Relaxed surfaces of Ga4Te (I4/m)

Miller indices refer to the conventional cell with roughly a = 7.6 Å, c = 3.6 Å. A slab's termination, or an adsorbate's site, needn't be the most stable one. Unless it was free, the lattice is the bulk crystal's, which may come from another functional.

A (231) slab (24 Ga and 6 Te atoms), relaxed in PBEsol with the first 12 atoms held:
30
Lattice="5.642 0 0 -2.7451 10.0941 0 0 0 24.8905" pbc="T T F"
Ga 1.014 1.372 10.506
Ga 4.048 0.005 10.757
Ga -1.237 8.609 11.163
Te 1.738 7.188 11.538
Ga -0.929 5.768 11.914
Ga 2.173 4.277 12.32
Ga -0.435 2.911 12.571
Ga 2.667 1.421 12.976
Te 0 0 13.352
Ga 0.23 8.673 13.728
Ga 3.332 7.183 14.133
Ga 0.724 5.817 14.384
Te 4.581 1.466 6.618
Te 0.95 5.265 7.833
Ga 2.454 1.618 8.224
Ga 2.238 9.381 8.365
Ga 0.023 2.888 8.593
Ga -0.655 9.145 8.611
Ga -0.916 6.655 9.148
Ga 2.807 5.14 9.796
Ga 3.706 2.73 10.394
Ga 3.674 4.458 14.496
Ga 4.573 2.048 15.094
Ga 2.655 0.533 15.742
Ga 1.716 4.3 16.297
Ga -0.352 8.138 16.28
Ga 2.397 7.901 16.526
Ga -0.716 5.571 16.666
Te 0.788 1.923 17.058
Te 2.8 5.723 18.273

A (211) slab (24 Ga and 6 Te atoms), relaxed in PBEsol with the first 12 atoms held:
30
Lattice="5.642 0 0 -1.7381 7.4136 0 0 0 28.6097" pbc="T T F"
Ga 1.509 2.448 11.603
Ga 1.237 7.339 12.069
Ga 2.889 4.912 12.53
Te 4.483 2.374 13.07
Ga -1.303 7.249 13.611
Ga 0.35 4.822 14.072
Ga 1.816 2.299 14.538
Ga 1.731 7.286 14.999
Te 3.324 4.748 15.54
Ga 4.918 2.21 16.08
Ga -0.809 7.196 16.541
Ga 0.657 4.673 17.007
Te -1.043 4.91 7.311
Ga 5.095 0.1 7.673
Ga 1.693 1.409 8.644
Ga 0.96 6.389 8.569
Ga 0.262 3.492 9.225
Ga 2.825 4.685 9.596
Ga 3.807 2.139 10.11
Te 3.868 7.318 10.48
Ga -0.038 4.998 11.387
Ga 2.204 2.123 17.223
Te 2.202 7.217 18.13
Ga 4.001 4.982 18.5
Ga 4.982 2.437 19.014
Ga 1.904 3.629 19.384
Ga 1.206 0.733 20.04
Ga 0.473 5.712 19.966
Ga 2.713 7.022 20.936
Te 3.209 2.212 21.299

A (101) slab (20 Ga and 5 Te atoms), relaxed in PBEsol with the first 11 atoms held:
25
Lattice="5.642 0 0 0.5794 5.6122 0 0 0 29.8778" pbc="T T F"
Te 5.063 4.567 11.677
Ga 2.395 3.24 12.309
Ga 5.498 1.841 12.962
Ga 2.889 0.636 13.654
Ga 0.929 4.848 14.307
Te 3.904 3.522 14.939
Ga 1.237 2.195 15.57
Ga 4.339 0.795 16.224
Ga 2.31 5.203 16.916
Ga 5.412 3.803 17.569
Te 2.745 2.476 18.201
Te 6.113 5.258 7.517
Ga 3.898 1.96 7.997
Ga 1.668 1.022 8.969
Ga 3.907 4.485 8.989
Ga 1.415 3.526 9.639
Ga 4.279 1.752 10.625
Ga 1.431 0.295 11.393
Ga 0.156 1.136 18.485
Ga 3.529 5.291 19.253
Ga 0.751 3.517 20.239
Ga 5.56 0.409 20.909
Ga 3.901 2.558 20.889
Ga 3.909 5.083 21.881
Te 1.694 1.785 22.36

A (121) slab (48 Ga and 12 Te atoms), relaxed in PBEsol with the first 20 atoms held:
60
Lattice="7.6146 0 0 -2.5757 10.9861 0 0 0 26.6974" pbc="T T F"
Te 0 0 12.114
Ga 2.835 1.111 12.069
Ga 5.575 2.261 12.131
Ga 0.752 3.232 12.097
Te -1.288 5.493 12.114
Ga 1.547 6.604 12.069
Ga 4.287 7.754 12.131
Ga -0.536 8.725 12.097
Ga 3.492 4.382 12.16
Ga 2.204 9.875 12.16
Ga 5.411 0.525 14.538
Ga 4.123 6.018 14.538
Ga 0.536 1.675 14.6
Ga 3.327 2.645 14.567
Ga 6.068 3.795 14.629
Te 1.288 4.907 14.583
Ga -0.752 7.168 14.6
Ga 2.039 8.138 14.567
Ga 4.78 9.288 14.629
Te 0 10.4 14.583
Te 2.66 1.009 5.976
Te 1.475 5.556 6.356
Ga 5.534 1.234 6.711
Ga 3.88 6.981 6.821
Ga 2.663 3.335 7.405
Ga 3.726 9.569 7.373
Ga 1.059 9.773 7.44
Ga 5.244 3.797 7.543
Ga -1.229 6.124 7.475
Ga 0.526 0.52 7.765
Ga -0.307 8.072 8.983
Ga 1.036 5.548 9.25
Te 4.989 0.502 9.375
Ga 1.188 2.455 9.472
Te 3.87 6.031 9.456
Ga 4.935 9.003 9.749
Ga 6.576 3.765 9.803
Ga 3.794 3.005 9.867
Ga 2.21 8.36 9.881
Ga -0.426 10.77 9.871
Ga -0.827 5.442 16.847
Ga 2.296 6.648 16.789
Ga 0.202 8.533 16.794
Ga 4.491 10.745 16.809
Ga 2.07 1.272 16.894
Ga 4.767 1.692 16.952
Ga -0.325 2.628 16.958
Ga 4.807 7.855 16.991
Te 3.974 4.436 17.383
Te 2.355 9.587 18.226
Ga 0.539 3.979 19.005
Ga -1.568 10.812 19.018
Ga 0.979 6.625 19.058
Ga -1.064 8.231 19.108
Ga 3.512 0.915 19.239
Ga 6.336 1.39 19.31
Ga 5.11 6.083 19.412
Ga 3.091 3.591 19.931
Te 6.015 3.801 20.724
Te 2.887 6.231 20.916
